Relaxed structures from a DFT study of the intrinsic stacking fault on (111) in a random zinc-blende Zn0.5Cd0.5Se alloy

They can include metastable forms and reference structures, such as a clean host or a free molecule. Learned potentials proposed many of the starting structures, and made any amorphous part.

The alloy (36 Cd, 72 Se and 36 Zn atoms), relaxed in r2SCAN:
144
Lattice="12.5065 -7.2206 0 0 14.4413 0 2.0844 1.2034 20.4379" pbc="T T T"
Zn 10.474 -5.969 0.352
Zn 12.449 -2.463 0.432
Zn 8.448 -2.382 0.368
Zn 10.419 1.121 0.433
Zn 1.99 1.172 0.448
Cd 6.272 1.169 0.418
Cd 8.435 4.887 0.364
Zn 12.517 4.874 0.439
Cd 6.34 8.538 0.445
Cd 4.065 4.75 0.454
Cd 2.038 8.408 0.522
Cd 4.175 12.046 0.453
Se 10.326 8.509 2.823
Se 8.456 -2.42 2.864
Se 12.533 -2.302 2.904
Se 2.137 1.102 2.932
Se 10.399 1.059 2.894
Se 12.618 4.904 2.904
Se 6.076 1.245 3.047
Se 8.295 4.878 2.981
Se 4.002 4.709 3.096
Se 6.236 8.586 3.092
Se 4.033 11.951 3.088
Se 2.234 8.298 3.154
Zn 10.476 -1.255 3.747
Zn 8.359 9.695 3.706
Cd 12.515 -4.788 3.793
Cd 6.256 -1.268 3.83
Cd 8.311 2.394 3.814
Cd 12.525 2.395 3.764
Zn 4.044 2.372 3.861
Zn 2.045 5.95 3.898
Cd 6.139 6.046 3.929
Cd 10.452 6.073 3.873
Zn 4.154 9.647 3.905
Zn 2.083 13.249 3.88
Se 10.594 -1.271 6.235
Se 8.395 9.597 6.168
Se 4.003 2.43 6.341
Se 12.605 -4.755 6.44
Se 8.33 2.451 6.442
Se 12.499 2.546 6.399
Se 2.079 5.894 6.379
Se 4.135 9.766 6.354
Se 2.022 13.304 6.394
Se 6.147 -1.247 6.461
Se 10.403 5.873 6.514
Se 6.206 5.818 6.57
Cd 8.4 -2.419 7.199
Zn 12.546 -2.426 7.248
Zn 2.057 1.229 7.242
Zn 12.525 4.835 7.246
Cd 6.258 8.413 7.154
Zn 4.073 12.092 7.175
Cd 10.453 1.157 7.306
Cd 6.159 1.251 7.303
Zn 4.077 4.723 7.26
Zn 8.333 4.733 7.296
Cd 2.064 8.396 7.261
Cd 10.463 8.398 7.273
Se 4.183 12.064 9.634
Se 2.054 1.379 9.725
Se 12.544 4.629 9.707
Se 3.992 4.762 9.748
Se 12.459 -2.372 9.757
Se 8.457 -2.307 9.834
Se 8.365 4.619 9.757
Se 6.32 8.434 9.784
Se 6.214 1.385 9.943
Se 1.95 8.322 9.912
Se 10.578 8.449 9.9
Se 10.398 1.139 9.953
Zn 12.535 -4.699 10.613
Zn 12.445 2.338 10.634
Zn 4.093 2.453 10.627
Cd 6.226 5.93 10.584
Zn 1.998 5.956 10.6
Cd 4.139 9.626 10.65
Cd 2.064 13.313 10.565
Zn 10.462 -1.216 10.692
Cd 6.253 -1.139 10.723
Zn 8.363 2.348 10.71
Cd 10.462 5.924 10.692
Cd 8.417 9.677 10.783
Se 12.361 -4.701 13.094
Se 4.142 2.318 13.089
Se 12.411 2.481 13.092
Se 2.098 6.025 13.058
Se 10.284 -1.305 13.158
Se 8.448 2.285 13.189
Se 6.45 6.084 13.223
Se 2.184 13.367 13.194
Se 10.349 5.907 13.337
Se 4.38 9.748 13.285
Se 6.264 -1.165 13.386
Se 8.363 9.647 13.414
Zn 4.191 0.043 14.038
Cd 12.433 -0.012 14.001
Zn 10.4 3.533 14.048
Cd 6.28 3.574 14.007
Cd 2.1 10.863 13.985
Zn 10.398 -3.586 14.089
Zn 8.365 -0.035 14.056
Cd 2.052 3.593 14.103
Cd 4.232 7.225 14.056
Zn 8.426 7.261 14.093
Cd 12.483 7.287 14.086
Zn 6.366 10.922 14.154
Se 8.45 -0.04 16.545
Se 3.991 0.138 16.497
Se 10.447 3.406 16.516
Se 8.556 7.309 16.542
Se 10.483 -3.568 16.584
Se 6.09 3.684 16.638
Se 2.089 10.777 16.602
Se 6.431 10.96 16.607
Se 12.394 -0.141 16.651
Se 4.188 7.05 16.695
Se 12.53 7.365 16.733
Se 2.024 3.622 16.756
Zn 8.482 -2.357 17.411
Cd 6.249 1.168 17.402
Cd 8.36 4.804 17.357
Cd 6.332 8.433 17.412
Zn 10.497 8.553 17.42
Cd 4.194 12.114 17.416
Zn 12.482 -2.44 17.52
Zn 10.441 1.114 17.45
Zn 2.054 1.278 17.542
Cd 12.475 4.821 17.509
Cd 2.04 8.323 17.518
Zn 4.071 4.748 17.553
Se 8.492 -2.239 19.893
Se 10.531 1.15 19.94
Se 10.569 8.559 19.882
Se 12.522 -2.414 20.003
Se 2.063 1.199 20.031
Se 6.1 1.286 20.03
Se 3.982 4.704 20.026
Se 8.359 4.846 19.983
Se 6.291 8.446 20.041
Se 14.49 1.083 20.143
Se 4.055 12.087 20.051
Se 12.663 4.699 20.152

The alloy (36 Cd, 72 Se and 36 Zn atoms), relaxed in r2SCAN:
144
Lattice="12.5065 -7.2206 0 0 14.4413 0 -2.0844 1.2034 20.4342" pbc="T T T"
Zn 10.462 -5.971 0.35
Zn 8.451 -2.394 0.356
Zn 1.981 1.179 0.445
Cd 6.273 1.162 0.396
Cd 4.061 4.762 0.446
Cd 8.437 4.884 0.375
Zn -0.013 12.087 0.428
Zn 12.438 -2.463 0.455
Cd 4.181 -2.397 0.459
Zn 10.417 1.109 0.455
Cd 2.028 8.408 0.535
Cd 6.365 8.543 0.45
Se 10.302 -5.93 2.822
Se 8.466 -2.441 2.85
Se 10.397 1.041 2.919
Se 2.13 1.115 2.926
Se 0.002 4.916 2.933
Se 0.07 12.117 2.889
Se 6.091 1.224 3.025
Se 8.313 4.88 2.992
Se 4.007 4.72 3.087
Se 6.288 8.591 3.095
Se 4.06 11.939 3.096
Se 2.221 8.288 3.169
Zn 8.384 -4.727 3.792
Cd 6.294 -1.281 3.833
Zn 10.439 -1.273 3.793
Cd -0.019 2.417 3.796
Zn 4.072 2.372 3.814
Cd 8.307 2.392 3.814
Cd 0.007 9.62 3.787
Zn 2.07 13.23 3.785
Zn 2.035 5.928 3.91
Cd 6.15 6.055 3.917
Cd 10.445 6.104 3.917
Zn 4.184 9.61 3.864
Se 8.468 -4.732 6.29
Se 10.438 -1.317 6.3
Se 4.133 2.441 6.281
Se 4.202 9.587 6.301
Se 1.937 13.216 6.262
Se -0.145 2.439 6.441
Se 8.352 2.547 6.438
Se 2.023 5.803 6.392
Se -0.059 9.784 6.426
Se 6.433 -1.272 6.461
Se 6.215 5.871 6.556
Se 10.361 6.107 6.571
Cd 2.044 8.353 7.143
Cd 4.137 -2.382 7.196
Zn 4.12 4.71 7.221
Zn -0.079 4.758 7.233
Cd 6.359 8.423 7.244
Zn -0.061 12.117 7.208
Zn 10.375 -5.942 7.273
Zn 8.437 -2.449 7.259
Cd 10.4 1.145 7.297
Cd 2.03 1.215 7.286
Cd 6.25 1.229 7.303
Zn 8.335 4.828 7.294
Se 10.38 -5.819 9.748
Se 4.174 4.602 9.696
Se 8.37 4.629 9.748
Se -0.164 4.785 9.726
Se 0.056 12.079 9.658
Se 8.317 -2.382 9.766
Se 4.266 -2.297 9.834
Se 2.145 8.404 9.775
Se 10.284 1.099 9.94
Se 2.053 1.377 9.922
Se 6.429 8.458 9.881
Se 6.219 1.157 9.953
Cd 10.417 6.1 10.55
Zn 10.351 -1.267 10.62
Zn -0.066 2.47 10.597
Cd 2.069 5.915 10.603
Cd -0.018 9.623 10.641
Zn 8.364 -4.693 10.652
Zn 6.295 -1.213 10.653
Zn 8.267 2.337 10.654
Zn 4.186 2.354 10.711
Cd 6.258 5.928 10.658
Cd 4.247 9.67 10.742
Cd 2.1 -1.121 10.78
Se 8.191 -4.703 13.117
Se 6.116 -1.304 13.133
Se 10.444 -1.201 13.072
Se -0.018 2.317 13.068
Se 8.242 2.475 13.109
Se 4.273 2.291 13.186
Se 2.281 6.078 13.233
Se 10.524 6.145 13.186
Se 6.167 5.907 13.311
Se 0.213 9.749 13.281
Se 2.097 -1.159 13.423
Se 4.193 9.647 13.386
Zn 0.013 0.049 14.041
Cd 8.262 -0.023 13.999
Zn 6.228 3.539 14.042
Cd 2.105 3.57 14.021
Cd 10.441 3.643 13.986
Zn 6.219 -3.58 14.081
Cd 10.403 -3.639 14.102
Zn 4.209 -0.03 14.055
Cd 0.067 7.231 14.064
Zn 4.258 7.268 14.085
Cd 8.308 7.27 14.073
Zn 2.202 10.913 14.152
Se 4.289 -0.038 16.543
Se -0.179 0.138 16.5
Se 6.275 3.407 16.511
Se 4.387 7.312 16.534
Se 6.314 -3.568 16.575
Se 8.231 -0.142 16.649
Se 10.433 3.555 16.605
Se 1.922 3.684 16.649
Se 2.266 10.958 16.606
Se 0.026 7.054 16.704
Se 8.363 7.357 16.722
Se 10.367 -3.602 16.755
Zn 4.315 -2.357 17.403
Zn 6.28 1.115 17.447
Cd 2.082 1.164 17.4
Cd 4.194 4.809 17.358
Cd 2.17 8.437 17.426
Zn 6.332 8.551 17.405
Cd 0.03 12.114 17.424
Zn 10.388 -5.945 17.542
Zn 8.317 -2.443 17.511
Cd 10.381 1.101 17.523
Cd 8.306 4.815 17.503
Zn -0.1 4.751 17.558
Se 4.323 -2.24 19.883
Se 6.366 1.143 19.937
Se 6.402 8.548 19.865
Se 8.355 -2.42 19.994
Se 1.922 1.283 20.029
Se -0.195 4.713 20.03
Se 4.188 4.849 19.984
Se 10.391 8.418 20.03
Se 10.317 1.078 20.15
Se 8.482 4.682 20.146
Se 2.128 8.465 20.055
Se -0.117 12.09 20.06

The alloy (36 Cd, 72 Se and 36 Zn atoms), relaxed in r2SCAN:
144
Lattice="12.5065 -7.2206 0 0 14.4413 0 0 -2.4069 20.4338" pbc="T T T"
Zn 10.467 -5.966 0.325
Zn 8.446 -2.389 0.366
Zn 10.423 1.136 0.434
Zn 1.986 1.176 0.446
Cd 6.277 1.178 0.389
Cd 8.445 4.869 0.404
Cd 6.352 8.557 0.439
Zn 0.005 12.079 0.427
Zn 12.436 -2.47 0.464
Cd 4.18 -2.397 0.473
Cd 4.052 4.735 0.509
Cd 2.026 8.428 0.479
Se 10.319 -5.911 2.791
Se 8.457 -2.43 2.861
Se 12.503 -2.311 2.941
Se 2.13 1.108 2.928
Se 10.409 1.099 2.893
Se 0.1 12.088 2.891
Se 6.092 1.252 3.019
Se 8.327 4.839 3.024
Se 4.044 -2.492 3.108
Se 2.206 8.342 3.108
Se 6.259 8.64 3.087
Se 3.979 4.684 3.156
Zn 10.438 -1.209 3.726
Cd 12.498 -4.815 3.823
Zn 8.393 -4.74 3.771
Cd 6.274 -1.252 3.809
Zn 2.062 -1.2 3.818
Cd 6.148 6.085 3.808
Cd 10.478 6.115 3.834
Zn 4.062 2.309 3.899
Cd 8.309 2.354 3.9
Zn 2.018 6.009 3.855
Cd 0.012 9.618 3.883
Zn 4.142 9.63 3.902
Se 10.425 -1.065 6.205
Se 8.538 -4.861 6.252
Se 1.923 -1.16 6.307
Se 2.015 6.15 6.315
Se 6.256 -1.179 6.438
Se 4.115 2.178 6.386
Se 6.264 5.986 6.429
Se 4.039 9.595 6.352
Se 8.311 2.246 6.538
Se 0.015 2.303 6.473
Se 12.436 2.482 6.548
Se 10.532 6.101 6.474
Zn 10.423 1.17 7.233
Cd 4.082 4.725 7.153
Zn 2.01 8.467 7.177
Cd 6.299 8.495 7.199
Zn 10.472 -6.021 7.294
Cd 4.064 -2.368 7.271
Cd 8.421 -2.419 7.283
Cd 12.445 -2.391 7.266
Zn 2.032 1.116 7.252
Zn 6.22 1.116 7.256
Cd 8.413 4.771 7.3
Zn 12.495 4.879 7.276
Se 2.132 8.438 9.632
Se 6.258 1.01 9.725
Se 10.454 0.982 9.695
Se 1.929 1.149 9.74
Se 10.375 -5.983 9.79
Se 4.205 4.785 9.785
Se 12.489 4.997 9.753
Se 6.371 8.541 9.838
Se 8.319 -2.465 9.932
Se 12.36 -2.502 9.911
Se 4.129 -2.238 9.916
Se 8.515 4.821 9.93
Cd 12.493 2.461 10.52
Zn 12.437 -4.874 10.589
Zn 2.027 -1.155 10.631
Cd 4.144 2.304 10.63
Zn 10.459 6.13 10.642
Zn 8.375 -4.815 10.697
Zn 6.274 -1.263 10.679
Zn 10.352 -1.283 10.661
Cd 8.37 2.286 10.677
Cd 2.051 6.005 10.661
Cd 6.321 6.055 10.723
Cd 4.175 9.696 10.747
Se 2.07 -1.291 13.09
Se 10.325 -1.134 13.109
Se 0.029 2.417 13.051
Se 10.286 6.133 13.114
Se 8.201 -4.913 13.161
Se 6.363 -1.329 13.166
Se 0.1 9.75 13.162
Se 8.263 2.289 13.326
Se 4.369 2.465 13.255
Se 2.296 6.135 13.292
Se 6.28 6.034 13.375
Se 4.18 9.662 13.4
Cd 10.358 -3.633 13.998
Zn 8.306 -0.08 14.047
Cd 4.207 -0.049 14.027
Cd 0.017 7.257 13.984
Zn 2.098 10.87 14.026
Cd 12.489 -7.234 14.105
Zn 6.282 -3.641 14.054
Cd 2.151 3.616 14.074
Zn 6.351 3.66 14.085
Cd 10.403 3.667 14.07
Zn 8.306 7.241 14.082
Zn 4.293 7.298 14.149
Se 6.365 -3.644 16.541
Se 8.351 -0.202 16.515
Se 6.474 3.705 16.535
Se 1.905 10.974 16.484
Se 10.311 -3.749 16.646
Se 0.006 7.165 16.601
Se 4.353 7.339 16.604
Se 8.397 7.261 16.579
Se 4.009 0.074 16.656
Se 2.109 3.447 16.712
Se 10.447 3.758 16.719
Se 12.452 -7.206 16.758
Zn 8.358 -2.495 17.45
Cd 4.16 -2.447 17.407
Cd 6.275 1.208 17.368
Cd 4.258 4.819 17.442
Zn 8.414 4.94 17.42
Cd 2.117 8.508 17.392
Zn 6.397 8.478 17.398
Zn 10.398 -6.048 17.508
Cd 12.459 -2.509 17.525
Cd 10.386 1.215 17.484
Zn 12.476 4.887 17.538
Zn 1.987 1.144 17.564
Se 6.405 -5.839 19.878
Se 8.453 -2.462 19.939
Se 8.48 4.928 19.883
Se 10.435 -6.023 19.989
Se 4.013 -2.327 20.035
Se 1.889 1.1 20.038
Se 6.268 1.256 19.995
Se 12.482 4.804 20.028
Se 1.98 8.495 20.026
Se 12.397 -2.537 20.15
Se 10.576 1.088 20.124
Se 4.213 4.825 20.073

The alloy (36 Cd, 72 Se and 36 Zn atoms), relaxed in r2SCAN:
144
Lattice="12.5065 -7.2206 0 0 14.4413 0 -2.0844 1.2034 20.4317" pbc="T T T"
Zn 8.445 -2.394 0.331
Zn 10.471 -5.971 0.356
Zn 12.434 -2.477 0.445
Cd 4.171 -2.407 0.44
Cd 6.278 1.186 0.408
Cd 4.063 4.753 0.429
Cd 8.444 4.876 0.374
Zn 0.004 12.074 0.419
Zn 10.414 1.115 0.468
Zn 1.988 1.179 0.471
Cd 2.026 8.412 0.541
Cd 6.353 8.552 0.476
Se 10.322 -5.924 2.83
Se 8.443 -2.444 2.815
Se 10.389 1.051 2.937
Se -0.011 4.893 2.917
Se 0.107 12.092 2.878
Se 2.143 1.12 2.958
Se 6.095 1.272 3.038
Se 8.323 4.864 2.992
Se 4.001 4.718 3.068
Se 6.249 8.615 3.129
Se 4.043 11.938 3.075
Se 2.202 8.299 3.175
Zn 10.421 -1.283 3.743
Zn 8.378 -4.731 3.758
Cd 6.27 -1.258 3.756
Cd -0.003 2.416 3.845
Cd -0.003 9.618 3.838
Zn 2.08 13.234 3.806
Zn 4.073 2.392 3.865
Cd 8.314 2.393 3.886
Zn 2.024 5.931 3.857
Cd 6.148 6.055 3.857
Cd 10.479 6.082 3.855
Zn 4.137 9.636 3.913
Se 8.497 -4.746 6.232
Se 10.389 -1.374 6.224
Se 4.148 2.511 6.343
Se 2.009 5.802 6.318
Se 1.959 13.215 6.289
Se 6.261 -1.169 6.372
Se 4.02 9.706 6.358
Se 0.014 2.373 6.5
Se 8.346 2.536 6.52
Se 6.261 5.892 6.487
Se 10.558 5.974 6.497
Se -0.069 9.742 6.492
Zn 10.471 -3.636 7.237
Zn 0.035 0.008 7.222
Cd 4.094 0.023 7.234
Cd -0.058 7.185 7.188
Cd 4.076 7.192 7.177
Cd 8.382 7.26 7.246
Cd 6.289 10.796 7.217
Zn 2.008 10.906 7.175
Cd 8.401 0.008 7.32
Zn 2.084 3.519 7.265
Zn 6.213 3.56 7.263
Zn 10.398 3.651 7.316
Se 2.088 10.893 9.64
Se 0.041 0.12 9.676
Se 6.211 3.454 9.743
Se 10.44 -3.601 9.753
Se 2.132 3.416 9.756
Se 10.244 3.564 9.773
Se -0.149 7.105 9.829
Se 4.143 7.251 9.8
Se 6.4 -3.492 9.857
Se 4.315 0.018 9.874
Se 8.279 7.442 9.878
Se 8.352 -0.033 9.969
Zn -0.013 2.417 10.538
Zn 8.251 2.355 10.611
Cd 2.057 5.915 10.647
Cd 10.417 6.085 10.584
Cd -0.017 9.627 10.609
Zn 8.385 -4.68 10.677
Zn 10.374 -1.281 10.654
Zn 6.292 -1.188 10.697
Cd 2.107 -1.141 10.744
Zn 4.204 2.334 10.663
Cd 6.246 5.94 10.682
Cd 4.216 9.72 10.709
Se 0 2.298 13.023
Se 8.195 -4.705 13.141
Se 10.443 -1.205 13.107
Se 8.23 2.47 13.076
Se 6.09 -1.299 13.166
Se 4.278 2.289 13.152
Se 10.537 6.126 13.218
Se 6.179 5.908 13.333
Se 2.282 6.077 13.273
Se 0.223 9.732 13.253
Se 2.097 -1.162 13.392
Se 4.194 9.654 13.357
Zn 0.025 0.046 14.038
Cd 8.25 -0.021 13.999
Zn 6.225 3.534 14.034
Cd 2.108 3.555 14.008
Cd 10.442 3.608 13.965
Cd 10.43 -3.659 14.095
Zn 6.217 -3.582 14.087
Zn 4.188 -0.015 14.061
Cd 0.066 7.23 14.087
Zn 4.266 7.279 14.081
Cd 8.326 7.266 14.09
Zn 2.201 10.911 14.132
Se 4.275 -0.031 16.547
Se -0.173 0.146 16.496
Se 6.272 3.404 16.5
Se 4.388 7.327 16.533
Se 6.308 -3.571 16.577
Se 10.424 3.541 16.586
Se 1.92 3.68 16.638
Se 2.261 10.957 16.583
Se 10.371 -3.608 16.748
Se 8.224 -0.139 16.65
Se 0.023 7.059 16.725
Se 8.362 7.359 16.741
Cd 4.192 4.817 17.332
Zn 4.306 -2.357 17.39
Zn 6.272 1.117 17.448
Cd 2.077 1.172 17.423
Cd 2.171 8.445 17.432
Zn 6.33 8.553 17.427
Cd 0.02 12.11 17.388
Zn 10.393 -5.946 17.55
Zn 8.316 -2.446 17.496
Cd 10.372 1.1 17.539
Cd 8.306 4.809 17.493
Zn -0.099 4.747 17.553
Se 4.316 -2.246 19.868
Se 6.363 1.151 19.938
Se 6.396 8.553 19.89
Se 8.353 -2.426 19.978
Se 1.93 1.288 20.049
Se -0.195 4.702 20.025
Se 4.195 4.858 19.959
Se 10.402 8.415 20.04
Se -0.115 12.078 20.024
Se 8.49 4.679 20.137
Se 2.127 8.466 20.062
Se 10.313 1.075 20.165

The alloy (36 Cd, 72 Se and 36 Zn atoms), relaxed in r2SCAN:
144
Lattice="12.5065 -7.2206 0 0 14.4413 0 0 -2.4069 20.4342" pbc="T T T"
Zn 10.469 -5.968 0.345
Zn 8.444 -2.392 0.329
Zn 12.434 -2.481 0.445
Cd 4.17 -2.402 0.443
Cd 6.281 1.188 0.425
Cd 4.059 4.747 0.431
Cd 8.442 4.878 0.37
Zn 0.01 12.076 0.413
Zn 10.417 1.115 0.472
Zn 1.989 1.177 0.473
Cd 2.027 8.414 0.538
Cd 6.347 8.554 0.461
Se 10.315 -5.913 2.815
Se 8.442 -2.438 2.815
Se 12.502 -2.342 2.917
Se 10.398 1.05 2.941
Se 0.117 12.087 2.872
Se 2.145 1.123 2.963
Se 8.322 4.866 2.988
Se 4.034 -2.497 3.078
Se 6.105 1.277 3.056
Se 4.001 4.712 3.072
Se 6.243 8.631 3.112
Se 2.203 8.305 3.17
Zn 10.432 -1.288 3.737
Zn 8.372 -4.724 3.754
Cd 6.263 -1.259 3.756
Zn 2.072 -1.198 3.818
Zn 2.025 5.939 3.844
Cd 6.144 6.075 3.826
Cd 10.487 6.092 3.813
Cd 12.496 -4.821 3.855
Zn 4.076 2.385 3.887
Cd 8.332 2.399 3.897
Cd 0.001 9.618 3.853
Zn 4.135 9.643 3.916
Se 8.483 -4.742 6.229
Se 10.407 -1.385 6.216
Se 1.948 -1.208 6.304
Se 2.006 5.828 6.303
Se 6.245 -1.175 6.372
Se 4.145 2.506 6.367
Se 10.577 6.004 6.45
Se 4.015 9.713 6.362
Se 12.499 -4.88 6.512
Se 12.443 2.527 6.508
Se 8.376 2.558 6.532
Se 6.26 5.939 6.454
Cd 6.282 -3.646 7.238
Zn 10.459 -3.648 7.238
Cd 12.444 -0.033 7.215
Zn 2.048 3.54 7.206
Zn 6.229 3.61 7.208
Cd 4.071 7.203 7.196
Cd 8.404 7.257 7.229
Zn 2.012 10.925 7.175
Zn 0.024 -0.013 7.307
Cd 4.091 0.01 7.278
Cd 8.406 0.006 7.252
Zn 10.424 3.716 7.309
Se 2.104 10.978 9.645
Se 1.955 3.501 9.677
Se 6.233 3.616 9.661
Se 10.416 -3.634 9.756
Se 0.035 0.002 9.798
Se 10.367 3.825 9.767
Se 4.141 7.272 9.823
Se 6.412 -3.599 9.881
Se 4.203 -0.195 9.926
Se 8.319 -0.147 9.889
Se 12.317 -0.069 9.859
Se 8.478 7.356 9.867
Zn 12.448 -4.845 10.535
Zn 10.342 -1.31 10.643
Zn 2.055 -1.211 10.617
Cd 4.142 2.356 10.631
Cd 12.493 2.483 10.567
Zn 10.465 6.134 10.638
Zn 8.406 -4.781 10.687
Zn 6.301 -1.293 10.712
Cd 8.334 2.381 10.682
Cd 2.034 5.953 10.672
Cd 6.319 6.057 10.687
Cd 4.172 9.738 10.753
Se 0.018 2.425 13.012
Se 2.071 -1.325 13.082
Se 10.319 -1.183 13.101
Se 10.275 6.105 13.109
Se 8.191 -4.908 13.157
Se 6.363 -1.336 13.193
Se 0.112 9.735 13.207
Se 8.264 2.301 13.331
Se 4.367 2.485 13.258
Se 6.287 6.026 13.344
Se 2.293 6.096 13.3
Se 4.18 9.671 13.405
Cd 10.355 -3.663 14.026
Zn 8.319 -0.084 14.03
Cd 4.194 -0.04 13.995
Cd 0.007 7.22 13.965
Cd 12.486 -7.238 14.059
Zn 6.283 -3.642 14.078
Cd 2.13 3.587 14.099
Zn 6.353 3.667 14.097
Cd 10.414 3.652 14.1
Zn 8.306 7.24 14.063
Zn 4.292 7.29 14.111
Zn 2.103 10.86 14.07
Se 8.364 -0.205 16.502
Se 6.472 3.706 16.542
Se 1.913 10.965 16.52
Se 6.366 -3.649 16.559
Se 4.005 0.071 16.632
Se 0.003 7.153 16.59
Se 4.356 7.336 16.57
Se 8.396 7.255 16.561
Se 12.451 -7.217 16.724
Se 10.314 -3.756 16.666
Se 2.101 3.436 16.73
Se 10.447 3.747 16.745
Cd 6.277 1.194 17.339
Cd 4.168 -2.436 17.423
Cd 4.251 4.828 17.427
Zn 8.414 4.943 17.422
Cd 2.118 8.482 17.389
Zn 6.396 8.465 17.39
Zn 10.401 -6.067 17.497
Zn 8.36 -2.491 17.452
Cd 12.459 -2.505 17.545
Cd 10.394 1.198 17.504
Zn 12.477 4.89 17.546
Zn 1.981 1.124 17.553
Se 6.399 -5.852 19.867
Se 8.448 -2.455 19.943
Se 8.478 4.944 19.885
Se 10.435 -6.035 19.976
Se 1.887 1.087 20.024
Se 6.277 1.246 19.965
Se 12.486 4.808 20.038
Se 1.975 8.467 20.023
Se 4.019 -2.316 20.054
Se 10.576 1.071 20.146
Se 4.206 4.849 20.058
Se 12.398 -2.537 20.171

The alloy (36 Cd, 72 Se and 36 Zn atoms), relaxed in r2SCAN:
144
Lattice="12.5065 -7.2206 0 0 14.4413 0 2.0844 1.2034 20.4301" pbc="T T T"
Zn 8.443 -2.393 0.329
Zn 10.471 -5.97 0.356
Zn 12.436 -2.48 0.436
Cd 6.275 1.185 0.417
Cd 4.059 4.75 0.422
Cd 8.437 4.884 0.382
Zn 12.513 4.855 0.414
Zn 10.41 1.119 0.453
Zn 1.993 1.171 0.48
Cd 2.026 8.408 0.527
Cd 6.347 8.554 0.492
Cd 4.171 12.031 0.465
Se 8.451 -2.44 2.814
Se 10.33 8.52 2.829
Se 12.502 -2.331 2.904
Se 10.382 1.061 2.919
Se 12.623 4.865 2.872
Se 2.158 1.11 2.971
Se 6.096 1.279 3.048
Se 8.315 4.888 3
Se 3.997 4.725 3.063
Se 6.247 8.62 3.147
Se 4.046 11.938 3.102
Se 2.207 8.301 3.161
Zn 10.437 -1.27 3.721
Cd 12.519 -4.807 3.837
Cd 6.281 -1.252 3.759
Cd 12.505 2.386 3.818
Zn 2.018 5.94 3.848
Cd 10.493 6.081 3.843
Zn 8.386 9.715 3.756
Zn 2.074 13.224 3.835
Zn 4.076 2.408 3.877
Cd 8.317 2.414 3.876
Cd 6.131 6.06 3.882
Zn 4.128 9.633 3.937
Se 10.427 -1.347 6.197
Se 8.518 9.703 6.228
Se 1.991 5.824 6.305
Se 1.936 13.19 6.326
Se 6.275 -1.162 6.376
Se 4.15 2.55 6.357
Se 3.993 9.692 6.389
Se 12.548 -4.85 6.492
Se 12.428 2.489 6.467
Se 8.353 2.571 6.511
Se 6.237 5.901 6.514
Se 10.586 5.957 6.482
Zn 10.511 -3.607 7.181
Cd 4.086 0.04 7.16
Cd 4.046 7.182 7.232
Cd 8.405 7.242 7.181
Cd 6.286 10.786 7.176
Zn 1.963 10.868 7.217
Cd 8.433 0.037 7.256
Cd 12.456 -0.035 7.276
Zn 2.079 3.565 7.274
Zn 6.23 3.567 7.308
Zn 10.423 3.64 7.316
Zn 12.527 7.241 7.262
Se 10.561 -3.474 9.672
Se 12.473 7.414 9.721
Se 1.901 10.78 9.699
Se 4.177 0.122 9.793
Se 6.274 3.404 9.794
Se 10.393 3.482 9.778
Se 2.109 3.617 9.776
Se 8.34 7.264 9.805
Se 6.264 10.852 9.806
Se 8.512 0.021 9.892
Se 12.503 -0.035 9.933
Se 4.007 7.113 9.868
Zn 12.522 -4.699 10.556
Zn 4.138 2.419 10.612
Zn 12.432 2.355 10.593
Zn 2.016 5.943 10.65
Cd 6.24 5.924 10.627
Cd 2.04 13.271 10.605
Zn 10.473 -1.216 10.682
Cd 6.29 -1.129 10.749
Zn 8.377 2.344 10.665
Cd 10.456 5.975 10.679
Cd 4.101 9.626 10.667
Cd 8.461 9.723 10.728
Se 12.333 -4.722 13.047
Se 10.259 -1.321 13.148
Se 4.16 2.309 13.08
Se 12.405 2.463 13.062
Se 2.087 6.012 13.103
Se 8.448 2.286 13.155
Se 2.179 13.342 13.232
Se 10.355 5.911 13.326
Se 6.454 6.081 13.262
Se 4.368 9.728 13.299
Se 6.264 -1.158 13.405
Se 8.371 9.65 13.368
Zn 4.186 0.04 14.043
Cd 12.404 -0.024 13.993
Zn 10.401 3.532 14.018
Cd 6.288 3.565 14.02
Cd 2.083 10.831 14.001
Zn 10.395 -3.597 14.084
Zn 8.362 -0.025 14.057
Cd 2.036 3.552 14.073
Cd 4.227 7.209 14.085
Zn 8.437 7.273 14.08
Cd 12.484 7.286 14.094
Zn 6.369 10.913 14.126
Se 8.45 -0.036 16.544
Se 3.994 0.138 16.504
Se 10.446 3.404 16.489
Se 8.561 7.32 16.532
Se 10.483 -3.574 16.572
Se 12.39 -0.141 16.644
Se 6.097 3.674 16.649
Se 2.084 10.764 16.614
Se 6.437 10.95 16.581
Se 2.025 3.608 16.732
Se 4.194 7.048 16.724
Se 12.528 7.368 16.741
Cd 8.368 4.811 17.336
Zn 8.478 -2.361 17.391
Zn 10.441 1.119 17.445
Cd 6.249 1.161 17.422
Cd 6.341 8.438 17.427
Zn 10.495 8.555 17.431
Cd 4.201 12.104 17.392
Zn 12.487 -2.447 17.494
Zn 4.067 4.735 17.545
Cd 12.466 4.818 17.495
Cd 2.035 8.311 17.532
Zn 2.057 1.276 17.551
Se 8.482 -2.247 19.872
Se 10.527 1.152 19.933
Se 10.56 8.56 19.894
Se 12.52 -2.425 19.974
Se 2.065 1.196 20.041
Se 3.972 4.692 20.02
Se 8.364 4.856 19.963
Se 4.059 12.079 20.028
Se 6.101 1.28 20.052
Se 12.652 4.689 20.138
Se 6.298 8.463 20.057
Se 14.478 1.073 20.158
